Relaxed structures from a DFT study of an adlayer of IrCp on Si-terminated IrSi(011) (axes b < a < c)

They can include metastable forms and reference structures, such as a clean host or a free molecule. Learned potentials proposed many of the starting structures, and made any amorphous part.

A slab (C35H35Ir55Si48), relaxed in rev-vdW-DF2 with the first 48 atoms held:
173
Lattice="13.176 0 0 -5.5698 11.9409 0 0 0 27.5" pbc="T T F"
Si 6.923 2.416 6
Si -0.296 2.818 6
Si 2.237 5.401 6
Si 8.194 5.803 6
Si -2.449 8.386 6
Si 3.507 8.788 6
Si 6.04 11.371 6
Si -1.179 11.774 6
Ir 0.398 0.6 6.788
Ir 4.62 2.107 6.788
Ir 8.888 3.585 6.788
Ir -0.066 5.092 6.788
Ir 4.201 6.571 6.788
Ir 8.423 8.078 6.788
Ir -0.485 9.556 6.788
Ir 3.737 11.063 6.788
Ir 6.696 0.194 7.05
Ir 10.963 1.672 7.05
Ir 2.009 3.179 7.05
Ir 6.277 4.657 7.05
Ir -2.677 6.164 7.05
Ir 1.59 7.643 7.05
Ir 5.812 9.15 7.05
Ir -3.096 10.628 7.05
Si 2.703 0.961 7.837
Si 8.66 1.364 7.837
Si 11.193 3.947 7.837
Si 3.973 4.349 7.837
Si 6.506 6.932 7.837
Si -0.713 7.334 7.837
Si 1.82 9.917 7.837
Si 7.777 10.319 7.837
Si 12.434 0.724 8.916
Si 5.215 1.126 8.916
Si 7.747 3.709 8.916
Si 0.528 4.111 8.916
Si 3.061 6.694 8.916
Si 9.018 7.096 8.916
Si -1.625 9.68 8.916
Si 4.331 10.082 8.916
Ir 10.131 0.415 9.704
Ir 1.222 1.894 9.704
Ir 5.444 3.401 9.704
Ir 9.712 4.879 9.704
Ir 0.758 6.386 9.704
Ir 5.025 7.864 9.704
Ir -3.929 9.371 9.704
Ir 0.339 10.849 9.704
Ir 11.791 2.95 9.932
Ir -1.844 7.474 9.913
Ir 2.42 8.937 9.927
Ir 6.64 10.482 9.898
Ir -2.26 11.913 9.912
Ir 7.528 1.53 9.981
Ir 2.855 4.515 9.964
Ir 7.103 5.933 9.979
Si 7.296 8.246 10.619
Si 3.526 2.268 10.677
Si 9.557 2.631 10.729
Si -1.145 5.224 10.7
Si 0.147 8.598 10.735
Si 2.588 11.231 10.72
Si -4.553 11.597 10.669
Si 4.832 5.624 10.789
Si -0.032 2.099 11.797
Si -3.378 8.282 11.809
Si -0.841 10.922 11.8
Si 5.125 11.406 11.849
Si 6.027 2.406 11.885
Si 8.478 4.955 11.879
Si 1.357 5.433 11.889
Si 3.842 7.914 11.931
Ir -2.682 6.069 12.335
Ir 5.811 9.162 12.309
Ir 2.026 3.165 12.416
Ir 6.702 0.163 12.528
Ir -3.173 10.62 12.54
Ir 6.185 4.696 12.638
Ir 1.493 7.758 12.585
Ir 4.087 1.212 12.736
Ir 10.935 1.745 12.722
Ir 8.299 2.703 12.683
Ir 7.766 7.181 12.659
Ir -1.182 8.713 12.697
Ir 3.195 10.156 12.715
Ir 7.378 11.759 12.684
Ir 3.601 5.71 12.827
Ir -0.614 4.272 12.873
Si 1.843 0.877 13.282
Si 8.1 9.472 13.301
Si 8.945 0.431 13.469
Si -0.34 6.572 13.518
Si 4.265 3.422 13.555
Si 10.249 3.896 13.753
Si 5.629 6.757 13.898
Si 1.148 9.773 13.93
Ir -0.905 10.887 14.321
Ir 0.288 2.132 14.46
Ir -2.097 5.855 14.895
Ir 6.563 8.694 14.866
H 6.354 11.643 15.035
Ir 9.425 2.038 15.063
Ir 4.879 4.878 15.233
H -3.585 8.276 15.172
H 2.745 0.544 15.349
H 3.224 8.412 15.379
H 0.927 4.683 15.572
H 5.195 1.434 15.707
C 6.432 10.773 15.688
H 6.727 2.24 15.807
H 2.718 2.679 15.839
C -3.177 7.502 15.814
H 4.311 10.177 15.838
C -2.019 11.922 15.794
C 0.715 3.683 15.931
H 8.302 6.038 15.894
H 1.269 6.673 15.87
C 4.886 0.438 15.997
H -4.557 10.592 16.031
C 1.661 2.608 16.065
C 5.333 9.978 16.134
H 2.259 11.705 16.133
H -1.491 3.728 16.241
C 9.311 6.302 16.206
H -1.09 8.218 16.234
C 2.568 8.463 16.247
C 7.625 10.218 16.234
C 7.659 1.997 16.3
C -0.565 3.175 16.319
Ir 0.797 9.746 16.336
H -2.925 9.922 16.253
C -2.068 10.579 16.277
C -1.864 7.473 16.387
C 8.265 0.713 16.451
C 0.951 1.458 16.549
C 1.563 7.462 16.555
C -0.419 1.807 16.668
H 1.379 0.502 16.823
C 8.547 2.973 16.863
H 8.341 4.032 16.881
H 11.972 1.129 16.969
H 2.469 4.939 17.009
C 10.216 5.552 17.025
H 4.017 7.1 16.974
C 5.856 8.974 17.026
C 9.545 0.907 17.059
C 3.549 4.93 17.052
C 4.385 6.092 17.065
C -1.726 6.248 17.114
C 7.276 9.098 17.054
C -0.061 11.537 17.057
C 4.393 3.793 17.218
C 5.738 5.679 17.222
C -0.974 10.418 17.244
H 10.246 0.118 17.317
H 4.09 2.753 17.304
C 5.735 4.256 17.307
H 6.61 6.325 17.263
C 9.705 2.298 17.351
C 2.674 9.34 17.391
H 6.577 3.624 17.526
H 10.023 4.623 17.534
H -0.858 5.881 17.65
H 5.282 8.281 17.625
H 7.966 8.487 17.633
H 3.384 10.135 17.576
C 1.054 7.734 17.831
H 6.073 0.056 17.873
H 10.546 2.729 17.884
H -1.134 9.904 18.196
C 1.673 8.93 18.318
H 0.261 7.215 18.354
H 1.461 9.416 19.269

A slab (C40H40Ir56Si48), relaxed in rev-vdW-DF2 with the first 48 atoms held:
184
Lattice="13.176 0 0 -5.5698 11.9409 0 0 0 27.5" pbc="T T F"
Si 6.923 2.416 6
Si -0.296 2.818 6
Si 2.237 5.401 6
Si 8.194 5.803 6
Si -2.449 8.386 6
Si 3.507 8.788 6
Si 6.04 11.371 6
Si -1.179 11.774 6
Ir 0.398 0.6 6.788
Ir 4.62 2.107 6.788
Ir 8.888 3.585 6.788
Ir -0.066 5.092 6.788
Ir 4.201 6.571 6.788
Ir 8.423 8.078 6.788
Ir -0.485 9.556 6.788
Ir 3.737 11.063 6.788
Ir 6.696 0.194 7.05
Ir 10.963 1.672 7.05
Ir 2.009 3.179 7.05
Ir 6.277 4.657 7.05
Ir -2.677 6.164 7.05
Ir 1.59 7.643 7.05
Ir 5.812 9.15 7.05
Ir -3.096 10.628 7.05
Si 2.703 0.961 7.837
Si 8.66 1.364 7.837
Si 11.193 3.947 7.837
Si 3.973 4.349 7.837
Si 6.506 6.932 7.837
Si -0.713 7.334 7.837
Si 1.82 9.917 7.837
Si 7.777 10.319 7.837
Si 12.434 0.724 8.916
Si 5.215 1.126 8.916
Si 7.747 3.709 8.916
Si 0.528 4.111 8.916
Si 3.061 6.694 8.916
Si 9.018 7.096 8.916
Si -1.625 9.68 8.916
Si 4.331 10.082 8.916
Ir 10.131 0.415 9.704
Ir 1.222 1.894 9.704
Ir 5.444 3.401 9.704
Ir 9.712 4.879 9.704
Ir 0.758 6.386 9.704
Ir 5.025 7.864 9.704
Ir -3.929 9.371 9.704
Ir 0.339 10.849 9.704
Ir -1.367 2.974 9.889
Ir 7.123 5.959 9.889
Ir 2.436 8.944 9.889
Ir -2.25 11.929 9.889
Ir 7.504 1.471 9.95
Ir 2.818 4.456 9.95
Ir -1.868 7.442 9.95
Ir 6.621 10.427 9.95
Si 9.508 2.654 10.659
Si 4.822 5.639 10.659
Si 0.136 8.625 10.659
Si -4.551 11.61 10.659
Si 3.506 2.237 10.799
Si -1.18 5.222 10.799
Si 7.309 8.207 10.799
Si 2.623 11.193 10.799
Si 0.149 2.09 11.838
Si 8.639 5.075 11.838
Si 3.953 8.061 11.838
Si -0.734 11.046 11.838
Si 6.059 2.437 11.883
Si 1.372 5.422 11.883
Si -3.314 8.407 11.883
Si 5.176 11.392 11.883
Ir 10.966 1.76 12.419
Ir 6.28 4.745 12.419
Ir 1.593 7.73 12.419
Ir -3.093 10.715 12.418
Ir 6.819 0.296 12.667
Ir 8.386 2.835 12.671
Ir 2.133 3.282 12.667
Ir 3.699 5.82 12.671
Ir -2.554 6.267 12.667
Ir -0.987 8.806 12.671
Ir 5.936 9.252 12.667
Ir 7.502 11.791 12.671
Ir 4.134 1.226 12.912
Ir -0.553 4.211 12.912
Ir 7.937 7.196 12.912
Ir 3.25 10.181 12.912
Si 9.094 0.609 13.518
Si 4.407 3.595 13.519
Si -0.279 6.58 13.518
Si 8.21 9.565 13.518
Si 1.7 1.049 13.775
Si 10.19 4.034 13.775
Si 5.503 7.019 13.775
Si 0.817 10.005 13.775
Ir 11.655 2.496 14.975
Ir 0.93 2.894 14.997
Ir 6.969 5.481 14.975
Ir 9.419 5.879 14.997
Ir 2.282 8.466 14.975
Ir 4.732 8.864 14.997
Ir -2.404 11.451 14.975
Ir 0.046 11.849 14.997
H 6.888 2.524 15.175
H 2.202 5.51 15.174
H -2.485 8.495 15.174
H 6.005 11.48 15.175
C 9.61 0.684 15.342
C 4.924 3.669 15.342
C 0.237 6.653 15.341
C -4.449 9.639 15.341
C 11.074 0.426 15.572
C 6.388 3.411 15.572
C 1.702 6.396 15.572
C -2.985 9.382 15.572
H 8.768 2.781 15.769
H 4.082 5.766 15.769
H -0.605 8.75 15.769
H -5.291 11.736 15.769
C 9.598 2.092 15.874
H 4.274 2.958 15.88
C 4.912 5.077 15.874
H -0.412 5.942 15.879
C 0.225 8.061 15.875
H 8.077 8.928 15.879
C -4.462 11.047 15.874
H 3.391 11.914 15.88
C 11.536 1.182 16.704
C 6.85 4.167 16.704
C 2.163 7.152 16.704
C -2.524 10.137 16.704
C 10.611 2.261 16.868
C 5.925 5.245 16.868
C 1.238 8.23 16.868
C -3.448 11.215 16.868
C 1.254 2.59 17.099
C 9.744 5.577 17.099
C 5.057 8.561 17.099
C 0.37 11.546 17.099
H 0.993 1.538 17.233
H 9.483 4.524 17.233
H 4.796 7.508 17.233
H 0.11 10.493 17.233
H 12.391 0.974 17.337
H 3.491 2.39 17.292
H 7.705 3.959 17.337
H -1.195 5.378 17.293
H 3.018 6.944 17.337
H 7.294 8.362 17.292
H -1.669 9.929 17.337
H 2.608 11.347 17.292
C 7.297 0.003 17.482
C 2.61 2.987 17.482
C -2.076 5.975 17.482
C 6.413 8.959 17.482
H 2.154 0.035 17.645
H 10.644 3.021 17.645
H 5.958 6.006 17.645
H 1.271 8.99 17.645
C 5.08 0.618 17.728
C 0.394 3.604 17.727
C 8.883 6.589 17.728
C 4.197 9.574 17.728
H 4.001 0.582 17.752
H -0.685 3.568 17.751
H 7.804 6.553 17.752
H 3.118 9.538 17.752
C 7.246 1.18 18.187
C 2.561 4.165 18.186
C -2.127 7.152 18.188
C 6.363 10.136 18.187
C 5.868 1.569 18.333
C 1.182 4.554 18.333
C -3.506 7.54 18.334
C 4.984 10.525 18.333
H 8.102 1.713 18.603
H 3.416 4.698 18.603
H -1.272 7.685 18.605
H 7.218 10.669 18.604
H 5.509 2.452 18.863
H 0.823 5.438 18.862
H -3.865 8.423 18.864
H 4.625 11.408 18.863

A slab (C40H40Ir56Si48), relaxed in rev-vdW-DF2 with the first 48 atoms held:
184
Lattice="13.176 0 0 -5.5698 11.9409 0 0 0 27.5" pbc="T T F"
Si 6.923 2.416 6
Si -0.296 2.818 6
Si 2.237 5.401 6
Si 8.194 5.803 6
Si -2.449 8.386 6
Si 3.507 8.788 6
Si 6.04 11.371 6
Si -1.179 11.774 6
Ir 0.398 0.6 6.788
Ir 4.62 2.107 6.788
Ir 8.888 3.585 6.788
Ir -0.066 5.092 6.788
Ir 4.201 6.571 6.788
Ir 8.423 8.078 6.788
Ir -0.485 9.556 6.788
Ir 3.737 11.063 6.788
Ir 6.696 0.194 7.05
Ir 10.963 1.672 7.05
Ir 2.009 3.179 7.05
Ir 6.277 4.657 7.05
Ir -2.677 6.164 7.05
Ir 1.59 7.643 7.05
Ir 5.812 9.15 7.05
Ir -3.096 10.628 7.05
Si 2.703 0.961 7.837
Si 8.66 1.364 7.837
Si 11.193 3.947 7.837
Si 3.973 4.349 7.837
Si 6.506 6.932 7.837
Si -0.713 7.334 7.837
Si 1.82 9.917 7.837
Si 7.777 10.319 7.837
Si 12.434 0.724 8.916
Si 5.215 1.126 8.916
Si 7.747 3.709 8.916
Si 0.528 4.111 8.916
Si 3.061 6.694 8.916
Si 9.018 7.096 8.916
Si -1.625 9.68 8.916
Si 4.331 10.082 8.916
Ir 10.131 0.415 9.704
Ir 1.222 1.894 9.704
Ir 5.444 3.401 9.704
Ir 9.712 4.879 9.704
Ir 0.758 6.386 9.704
Ir 5.025 7.864 9.704
Ir -3.929 9.371 9.704
Ir 0.339 10.849 9.704
Ir 7.533 1.513 9.946
Ir -1.38 2.979 9.938
Ir 7.12 5.963 9.929
Ir -1.853 7.454 9.928
Ir 2.421 8.944 9.919
Ir -2.258 11.933 9.914
Ir 2.84 4.484 9.958
Ir 6.65 10.453 9.954
Si 9.507 2.674 10.723
Si 4.844 5.632 10.719
Si 0.112 8.632 10.714
Si -4.545 11.623 10.706
Si 3.474 2.27 10.785
Si -1.231 5.249 10.837
Si 7.307 8.227 10.809
Si 2.587 11.234 10.762
Si 0.071 2.099 11.788
Si 8.593 5.134 11.808
Si 1.304 5.372 11.844
Si 3.882 8.06 11.768
Si -0.788 11.061 11.779
Si 5.136 11.343 11.839
Si 6.046 2.474 11.87
Si -3.306 8.422 11.861
Ir 10.916 1.701 12.527
Ir 1.545 7.681 12.483
Ir -3.102 10.726 12.491
Ir 6.763 0.301 12.607
Ir 6.247 4.8 12.587
Ir 5.883 9.187 12.605
Ir 8.299 2.831 12.728
Ir 2.019 3.223 12.678
Ir 3.531 5.763 12.667
Ir -2.587 6.3 12.674
Ir 7.387 11.726 12.691
Ir -1.056 8.787 12.751
Ir 3.207 10.283 12.835
Ir 4.11 1.381 12.874
Ir 7.974 7.33 12.942
Ir -0.591 4.356 12.973
Si 8.989 0.596 13.585
Si 4.316 3.625 13.553
Si 8.199 9.617 13.614
Si -0.329 6.609 13.668
Si 5.753 6.89 13.745
Si 1.827 0.86 13.766
Si 0.984 9.765 13.754
Si 10.474 3.664 13.909
Ir 3.721 7.993 14.212
Ir -0.187 2.076 14.302
Ir 8.542 4.979 14.315
Ir -0.879 11.113 14.292
Ir 10.488 1.504 15.221
Ir 4.855 5.195 15.162
Ir 1.182 7.86 15.155
Ir -3.416 10.812 15.158
H 3.061 10.486 15.365
H 7.193 2.819 15.639
H 4.903 1.725 15.683
H 5.465 9.516 15.666
C 7.516 3.837 15.848
C 3.245 9.508 15.791
C 4.613 0.703 15.899
H 9.187 8.08 15.958
C 4.564 8.98 15.971
H 8.21 0.347 16.063
H 3.178 3.055 16.093
H 0.55 5.248 16.058
H 7.371 10.103 16.139
C -0.01 11.585 16.14
C 6.593 4.941 16.242
C 7.582 6.075 16.158
H 7.31 7.126 16.226
H -1.192 7.313 16.228
H 1.068 11.677 16.212
H 0.928 0.613 16.349
C 0.118 1.33 16.297
C 8.839 4.175 16.288
C 0.235 2.77 16.357
H 1.162 3.339 16.367
C 8.897 5.602 16.412
C -0.821 10.437 16.432
C 3.325 0.321 16.522
H 9.63 3.472 16.507
H -0.427 9.444 16.585
H 2.848 5.644 16.736
H 9.773 6.18 16.696
C 8.291 10.004 16.729
C 8.885 0.723 16.836
C 11.97 0.971 16.776
C -0.247 7.227 16.786
C 8.975 8.709 16.82
C 2.327 8.892 16.765
C -1.009 3.26 16.864
C 3.725 3.591 16.865
C 0.427 5.934 16.893
C -2.144 10.884 16.886
H 2.67 1.045 17.002
H -1.25 4.312 17.005
C 3.707 5.04 17.035
C 4.489 8.118 17.147
H 6.159 11.916 17.125
C 11.323 2.175 17.225
H 6.224 4.815 17.284
H 1.591 9.527 17.265
H 4.522 10.797 17.347
H 7.516 2.408 17.594
H 5.352 7.604 17.565
C 3.204 8.082 17.612
C 3.963 11.655 17.697
C 8.223 1.62 17.816
H -2.641 10.451 17.752
H 10.499 2.24 17.933
C 4.403 3.02 17.945
H 4.625 1.967 18.099
C -3.828 8.489 18.128
C 8.24 10.498 18.103
C 0.824 5.736 18.201
C -0.254 7.752 18.159
C 4.338 5.268 18.332
H 7.758 11.413 18.438
H 2.842 7.534 18.478
H -3.24 7.653 18.506
H -0.731 8.675 18.483
H 1.392 4.888 18.582
H 4.481 6.224 18.822
C 4.76 4.06 18.852
C -4.306 9.589 18.924
C 9.377 0.046 19.011
C 0.38 6.857 18.984
C 8.539 1.226 19.085
H 5.295 3.921 19.79
H 4.219 11.441 19.859
H 8.181 1.693 20.002
H -4.186 9.682 20.003
H 0.532 6.973 20.057

A slab (C40H40Ir56Si48, net moment 0.5 μB), relaxed in rev-vdW-DF2 with the first 48 atoms held:
184
Lattice="13.176 0 0 -5.5698 11.9409 0 0 0 27.5" pbc="T T F"
Si 6.923 2.416 6
Si -0.296 2.818 6
Si 2.237 5.401 6
Si 8.194 5.803 6
Si -2.449 8.386 6
Si 3.507 8.788 6
Si 6.04 11.371 6
Si -1.179 11.774 6
Ir 0.398 0.6 6.788
Ir 4.62 2.107 6.788
Ir 8.888 3.585 6.788
Ir -0.066 5.092 6.788
Ir 4.201 6.571 6.788
Ir 8.423 8.078 6.788
Ir -0.485 9.556 6.788
Ir 3.737 11.063 6.788
Ir 6.696 0.194 7.05
Ir 10.963 1.672 7.05
Ir 2.009 3.179 7.05
Ir 6.277 4.657 7.05
Ir -2.677 6.164 7.05
Ir 1.59 7.643 7.05
Ir 5.812 9.15 7.05
Ir -3.096 10.628 7.05
Si 2.703 0.961 7.837
Si 8.66 1.364 7.837
Si 11.193 3.947 7.837
Si 3.973 4.349 7.837
Si 6.506 6.932 7.837
Si -0.713 7.334 7.837
Si 1.82 9.917 7.837
Si 7.777 10.319 7.837
Si 12.434 0.724 8.916
Si 5.215 1.126 8.916
Si 7.747 3.709 8.916
Si 0.528 4.111 8.916
Si 3.061 6.694 8.916
Si 9.018 7.096 8.916
Si -1.625 9.68 8.916
Si 4.331 10.082 8.916
Ir 10.131 0.415 9.704
Ir 1.222 1.894 9.704
Ir 5.444 3.401 9.704
Ir 9.712 4.879 9.704
Ir 0.758 6.386 9.704
Ir 5.025 7.864 9.704
Ir -3.929 9.371 9.704
Ir 0.339 10.849 9.704
Ir 3.303 -0.001 9.925
Ir 7.124 5.947 9.91
Ir 2.436 8.938 9.901
Ir 7.538 1.5 9.99
Ir -1.38 2.995 10.005
Ir 2.86 4.516 9.955
Ir -1.843 7.498 10.017
Ir 6.644 10.467 9.96
Si 3.55 2.26 10.711
Si 4.856 5.626 10.716
Si 7.313 8.248 10.723
Si 0.21 8.606 10.67
Si 9.47 2.681 10.845
Si -1.239 5.308 10.752
Si 2.613 11.218 10.767
Si -4.576 11.613 10.78
Si 8.622 5.08 11.849
Si 1.355 5.434 11.848
Si 3.858 8.118 11.794
Si -3.336 8.438 11.842
Si -0.755 11.111 11.781
Si 0.039 2.057 11.868
Si 6.086 2.476 11.887
Si 5.195 11.507 11.89
Ir 2.151 3.187 12.424
Ir 10.886 1.872 12.618
Ir 6.271 4.81 12.605
Ir 1.608 7.788 12.641
Ir -1.073 8.81 12.585
Ir 5.824 9.248 12.583
Ir -3.1 10.741 12.577
Ir -0.594 4.28 12.715
Ir 3.583 5.793 12.706
Ir -2.624 6.275 12.762
Ir 7.945 7.341 12.801
Ir 4.111 1.206 12.875
Ir 3.239 10.315 12.879
Ir 7.449 11.791 12.879
Ir 6.687 0.365 12.981
Ir 8.261 2.92 12.994
Si 5.667 6.975 13.37
Si 0.995 9.913 13.437
Si 9.01 0.609 13.505
Si 1.778 1.009 13.479
Si -0.265 6.618 13.495
Si 8.247 9.55 13.607
Si 4.414 3.633 13.685
Si 10.595 3.892 14.079
Ir 8.568 5.264 14.426
Ir 3.892 7.96 14.507
Ir -0.86 10.79 14.52
Ir 5.453 1.932 14.972
H -2.711 8.627 15.002
Ir 2.769 2.493 15.071
Ir 6.706 10.138 15.078
Ir 9.857 1.92 15.176
H -0.125 2.334 15.233
Ir -1.306 5.583 15.199
H 0.984 4.728 15.447
H 4.797 11.095 15.539
H 1.543 6.642 15.558
H 7.207 7.737 15.564
C -2.164 9.375 15.569
H 5.98 5.255 15.721
C 7.649 6.774 15.832
H -3.624 11.045 15.763
C 0.738 2.552 15.859
C 2.409 7.179 15.929
H -0.227 8.321 15.911
C 1.354 3.849 15.977
C 7.008 5.493 15.955
C -0.819 9.221 16.038
C -2.634 10.661 15.986
H 3.97 5.577 16.055
H 1.682 9.304 16.107
C 10.205 0.029 16.184
C 3.709 6.619 16.196
C 9.012 6.599 16.2
H -3.4 7.359 16.201
C 2.477 8.579 16.222
H 6.684 2.408 16.345
H 12.248 0.892 16.431
C 7.979 4.57 16.456
H 2.405 11.924 16.467
C 11.19 0.982 16.616
C 9.207 5.257 16.637
C 3.799 8.877 16.65
C 8.929 0.466 16.665
H 7.823 3.536 16.685
C 4.565 7.674 16.654
C -0.453 10.43 16.711
C -1.58 11.315 16.681
C 1.423 1.659 16.76
H 1.201 0.615 16.944
C 2.396 3.745 16.946
H 5.585 7.59 17.018
H 4.159 9.834 16.997
H 7.737 11.197 17.005
H 3.968 0.363 17.117
C 5.775 2.338 17.054
H 10.111 4.832 17.065
H 0.263 6.449 17.08
H -4.031 8.955 17.219
C 7.268 10.217 17.193
H 0.483 10.597 17.231
H 3.01 4.542 17.338
C -0.743 6.048 17.277
C 9.138 1.668 17.422
C 10.525 1.978 17.4
C 2.466 2.385 17.387
H 5.225 4.526 17.353
C 8.187 9.173 17.673
C 5.395 3.552 17.79
H -1.818 7.996 17.802
H 10.996 2.83 17.88
H -0.152 3.925 17.869
H 6.315 0.328 17.957
H 8.373 2.197 17.984
C -1.631 6.952 18.037
C 5.921 1.325 18.101
H 3.177 2.007 18.119
C -0.762 4.801 18.069
C 6.201 10.233 18.215
H 5.4 10.964 18.281
C 7.653 8.55 18.768
C 5.245 3.258 19.119
C -1.628 4.946 19.126
C -2.168 6.281 19.105
C 6.419 9.22 19.111
C 5.583 1.865 19.318
H 8.088 7.708 19.306
H -2.87 6.692 19.83
H 4.924 3.949 19.897
H -1.854 4.189 19.877
H 5.786 8.976 19.965
H 5.599 1.346 20.275
